Relaxed structures: Pmmn RuB2(110) on P-3m1 CaZn2As2(0001)

4 cells of RuB2(110) on 6 of CaZn2As2(0001), with [001] along [11-20]; the film is strained by +2.4% and −1.6% in the plane and +0.0% along its normal. The learned potential PET-MAD placed the film on the substrate, for up to three pairs of terminations. DFT then relaxed up to 6 Å on each side of the interface, with the rest of the substrate held and the rest of the film rigid, and the same atoms of each slab alone.

The interface (48 As, 80 B, 24 Ca, 40 Ru and 48 Zn atoms), relaxed in r2SCAN+rVV10:
240
Lattice="4.1336 0 0 0 21.4787 0 0 0 51.2" pbc="T T F"
Zn 2.067 1.195 6.618
Zn 0 4.774 6.618
Zn 2.067 8.354 6.618
Zn 0 11.934 6.618
Zn 2.067 15.514 6.618
Zn 0 19.093 6.618
As 4.131 2.387 6.991
As 2.064 5.967 6.991
As 4.131 9.547 6.991
As 2.064 13.127 6.991
As 4.131 16.706 6.991
As 2.064 20.286 6.991
Ca 0.002 0.005 8.931
Ca 2.069 3.585 8.931
Ca 0.002 7.164 8.931
Ca 2.069 10.744 8.931
Ca 0.002 14.324 8.931
Ca 2.069 17.904 8.931
As 2.067 1.194 10.732
As 0 4.773 10.732
As 2.067 8.353 10.732
As 0 11.933 10.732
As 2.067 15.513 10.732
As 0 19.092 10.732
Zn 0 2.386 11.499
Zn 2.067 5.966 11.499
Zn 0 9.546 11.499
Zn 2.067 13.126 11.499
Zn 0 16.706 11.499
Zn 2.067 20.285 11.499
Zn 2.067 1.193 13.313
Zn 0 4.773 13.313
Zn 2.067 8.353 13.313
Zn 0 11.933 13.313
Zn 2.067 15.512 13.313
Zn 0 19.092 13.313
As 0 2.386 14.086
As 2.067 5.966 14.086
As 0 9.546 14.086
As 2.067 13.126 14.086
As 0 16.706 14.086
As 2.067 20.285 14.086
Ca 0 0 15.888
Ca 2.067 3.58 15.888
Ca 0 7.16 15.888
Ca 2.067 10.739 15.888
Ca 0 14.319 15.888
Ca 2.067 17.899 15.888
As 2.067 1.193 17.69
As 0 4.773 17.69
As 2.067 8.353 17.69
As 0 11.933 17.69
As 2.067 15.512 17.69
As 0 19.092 17.69
Zn 0 2.386 18.462
Zn 2.067 5.966 18.462
Zn 0 9.546 18.462
Zn 2.067 13.126 18.462
Zn 0 16.706 18.462
Zn 2.067 20.285 18.462
Zn 2.067 1.193 20.276
Zn 0 4.773 20.276
Zn 2.067 8.353 20.276
Zn 0 11.933 20.276
Zn 2.067 15.512 20.276
Zn 0 19.092 20.276
As 0 2.386 21.049
As 2.067 5.966 21.049
As 0 9.546 21.049
As 2.067 13.126 21.049
As 0 16.706 21.049
As 2.067 20.285 21.049
Ca 0 0 22.851
Ca 2.067 3.58 22.851
Ca 0 7.16 22.851
Ca 2.067 10.739 22.851
Ca 0 14.319 22.851
Ca 2.067 17.899 22.851
As 2.067 1.193 24.653
As 0 4.773 24.653
As 2.067 8.353 24.653
As 0 11.933 24.653
As 2.067 15.512 24.653
As 0 19.092 24.653
Zn 0 2.386 25.425
Zn 2.067 5.966 25.425
Zn 0 9.546 25.425
Zn 2.067 13.126 25.425
Zn 0 16.706 25.425
Zn 2.067 20.285 25.425
Zn 2.067 1.193 27.239
Zn 0 4.773 27.239
Zn 2.067 8.353 27.239
Zn 0 11.933 27.239
Zn 2.067 15.512 27.239
Zn 0 19.092 27.239
As 4.115 9.548 27.925
As 2.036 5.95 27.994
As 2.077 13.159 27.986
As 0.043 16.697 28.044
As 2.065 20.291 28.032
As 4.105 2.378 28.071
Ca 1.997 10.733 29.681
Ca 3.987 7.221 29.779
Ca 0.031 14.244 29.776
Ca 2.236 17.953 29.784
Ca 4.114 0.003 29.896
Ca 1.922 3.677 29.925
As 4.039 11.893 31.348
As 1.844 8.483 31.377
As 0.232 18.996 31.694
As 3.93 4.946 31.775
As 1.837 1.191 31.917
Zn 3.827 2.548 32.348
Zn 1.854 6.27 32.286
Zn 3.878 9.538 32.272
As 2.762 15.302 32.346
Zn 0.717 16.674 32.276
Zn 2.258 20.25 32.442
Zn 1.996 12.577 32.486
B 3.889 5.077 34.009
B 0.757 18.519 34.114
B 3.777 15.858 34.211
B 0.795 2.412 34.336
B 0.938 7.733 34.326
B 3.901 10.439 34.304
B 0.839 13.12 34.346
B 3.733 21.16 34.395
Ru 1.646 0.461 34.631
Ru 3.093 8.551 34.704
Ru 2.936 13.928 34.704
Ru 1.629 16.653 34.694
Ru 2.977 3.214 34.768
Ru 1.802 5.897 34.803
Ru 1.727 11.282 34.823
Ru 2.881 19.31 34.776
B 0.863 3.987 35.015
B 3.887 6.581 35.034
B 3.793 1.269 35.062
B 0.937 9.314 35.063
B 3.827 11.977 35.099
B 0.784 14.705 35.093
B 3.765 17.386 35.103
B 0.781 20.012 35.084
B 0.819 0.917 36.62
B 3.844 3.61 36.63
B 0.826 6.282 36.629
B 3.839 8.963 36.622
B 3.811 14.348 36.63
B 0.797 17.036 36.618
B 3.803 19.706 36.648
B 0.827 11.655 36.668
Ru 2.963 1.654 37.141
Ru 2.964 7.036 37.128
Ru 2.954 12.423 37.141
Ru 1.669 15.101 37.128
Ru 2.939 17.768 37.147
Ru 1.669 20.468 37.116
Ru 1.697 4.349 37.153
Ru 1.701 9.713 37.167
B 0.825 2.427 37.576
B 3.83 5.117 37.586
B 0.821 7.801 37.592
B 3.827 10.48 37.588
B 0.807 13.184 37.601
B 3.813 15.856 37.592
B 0.804 18.536 37.594
B 3.822 21.229 37.594
B 3.817 2.095 39.074
B 0.817 4.779 39.075
B 3.817 7.465 39.074
B 0.817 10.149 39.075
B 3.817 12.834 39.074
B 0.817 15.518 39.075
B 3.817 18.204 39.074
B 0.817 20.888 39.075
Ru 2.957 0.175 39.552
Ru 1.677 2.861 39.551
Ru 2.957 5.545 39.552
Ru 1.677 8.231 39.551
Ru 2.957 10.915 39.552
Ru 1.677 13.601 39.551
Ru 2.957 16.284 39.552
Ru 1.677 18.97 39.551
B 0.817 0.942 40.026
B 3.817 3.624 40.028
B 0.817 6.311 40.026
B 3.817 8.994 40.028
B 0.817 11.681 40.026
B 3.817 14.364 40.028
B 0.817 17.051 40.026
B 3.817 19.733 40.028
B 3.823 0.614 41.502
B 0.814 3.299 41.501
B 3.823 5.984 41.502
B 0.814 8.669 41.501
B 3.823 11.354 41.502
B 0.814 14.038 41.501
B 3.823 16.724 41.502
B 0.814 19.408 41.501
Ru 1.68 1.379 41.942
Ru 2.958 4.065 41.944
Ru 1.68 6.749 41.942
Ru 2.958 9.434 41.944
Ru 1.68 12.119 41.942
Ru 2.958 14.804 41.944
Ru 1.68 17.488 41.942
Ru 2.958 20.174 41.944
B 3.815 2.133 42.459
B 0.822 4.818 42.456
B 3.815 7.503 42.459
B 0.822 10.188 42.456
B 3.815 12.873 42.459
B 0.822 15.557 42.456
B 3.815 18.242 42.459
B 0.822 20.927 42.456
B 0.847 1.774 44.082
B 3.799 4.458 44.076
B 0.847 7.143 44.082
B 3.799 9.827 44.076
B 0.847 12.513 44.082
B 3.799 15.197 44.076
B 0.847 17.883 44.082
B 3.799 20.567 44.076
Ru 1.688 5.209 44.349
Ru 1.688 10.579 44.349
Ru 1.688 15.949 44.349
Ru 1.688 21.318 44.349
Ru 2.954 2.524 44.355
Ru 2.954 7.894 44.355
Ru 2.954 13.264 44.355
Ru 2.954 18.633 44.355
B 3.788 0.676 44.737
B 0.85 3.362 44.742
B 3.788 6.046 44.737
B 0.85 8.731 44.742
B 3.788 11.415 44.737
B 0.85 14.101 44.742
B 3.788 16.785 44.737
B 0.85 19.471 44.742

The strained slab of Pmmn RuB2(110) alone (80 B and 40 Ru atoms), relaxed in r2SCAN+rVV10:
120
Lattice="4.1336 0 0 0 21.4787 0 0 0 24" pbc="T T F"
B 0.703 2.486 6.786
B 3.652 5.171 6.787
B 0.703 7.856 6.786
B 3.652 10.54 6.787
B 0.703 13.225 6.786
B 3.652 15.91 6.786
B 0.703 18.595 6.786
B 3.652 21.28 6.787
Ru 1.545 0.621 7.202
Ru 2.81 3.306 7.201
Ru 1.545 5.991 7.202
Ru 2.81 8.675 7.201
Ru 1.545 11.36 7.202
Ru 2.81 14.045 7.201
Ru 1.545 16.73 7.202
Ru 2.81 19.415 7.201
B 3.655 1.377 7.46
B 0.7 4.062 7.459
B 3.655 6.747 7.46
B 0.7 9.432 7.46
B 3.655 12.117 7.46
B 0.7 14.801 7.46
B 3.655 17.486 7.46
B 0.7 20.171 7.46
B 0.681 1.005 9.08
B 3.673 3.69 9.08
B 0.681 6.374 9.08
B 3.673 9.059 9.08
B 0.681 11.744 9.08
B 3.673 14.429 9.08
B 0.681 17.114 9.08
B 3.673 19.799 9.08
Ru 2.811 1.75 9.591
Ru 1.544 4.436 9.591
Ru 2.811 7.12 9.591
Ru 1.544 9.805 9.592
Ru 2.811 12.49 9.591
Ru 1.544 15.175 9.592
Ru 2.811 17.86 9.591
Ru 1.544 20.545 9.591
B 0.666 2.52 10.04
B 3.688 5.205 10.04
B 0.666 7.89 10.04
B 3.688 10.574 10.04
B 0.666 13.26 10.04
B 3.688 15.944 10.04
B 0.666 18.629 10.04
B 3.688 21.314 10.04
B 3.677 2.181 11.524
B 0.676 4.865 11.526
B 3.677 7.551 11.524
B 0.676 10.235 11.526
B 3.677 12.921 11.524
B 0.676 15.605 11.526
B 3.677 18.29 11.524
B 0.676 20.974 11.526
Ru 2.817 0.262 12.002
Ru 1.537 2.948 12.001
Ru 2.817 5.631 12.002
Ru 1.537 8.317 12.001
Ru 2.817 11.001 12.002
Ru 1.537 13.687 12.001
Ru 2.817 16.371 12.002
Ru 1.537 19.057 12.001
B 0.677 1.028 12.477
B 3.676 3.711 12.479
B 0.677 6.398 12.477
B 3.676 9.08 12.479
B 0.677 11.768 12.477
B 3.676 14.45 12.479
B 0.677 17.137 12.477
B 3.676 19.82 12.479
B 3.682 0.701 13.952
B 0.674 3.385 13.952
B 3.682 6.07 13.952
B 0.674 8.755 13.952
B 3.682 11.44 13.952
B 0.674 14.125 13.952
B 3.682 16.81 13.952
B 0.674 19.494 13.952
Ru 1.54 1.466 14.392
Ru 2.817 4.151 14.394
Ru 1.54 6.835 14.392
Ru 2.817 9.521 14.394
Ru 1.54 12.205 14.392
Ru 2.817 14.89 14.394
Ru 1.54 17.575 14.392
Ru 2.817 20.26 14.394
B 3.675 2.219 14.91
B 0.682 4.904 14.907
B 3.675 7.589 14.91
B 0.682 10.274 14.907
B 3.675 12.959 14.91
B 0.682 15.644 14.907
B 3.675 18.328 14.91
B 0.682 21.013 14.907
B 0.706 1.86 16.532
B 3.659 4.544 16.527
B 0.706 7.23 16.532
B 3.659 9.914 16.527
B 0.706 12.599 16.532
B 3.659 15.284 16.527
B 0.706 17.969 16.532
B 3.659 20.653 16.527
Ru 2.814 2.611 16.805
Ru 1.548 5.296 16.8
Ru 2.814 7.98 16.805
Ru 1.548 10.665 16.8
Ru 2.814 13.35 16.805
Ru 1.548 16.035 16.8
Ru 2.814 18.72 16.805
Ru 1.548 21.405 16.8
B 3.648 0.762 17.188
B 0.709 3.448 17.192
B 3.648 6.132 17.188
B 0.709 8.818 17.192
B 3.648 11.502 17.188
B 0.709 14.187 17.192
B 3.648 16.872 17.188
B 0.709 19.557 17.192
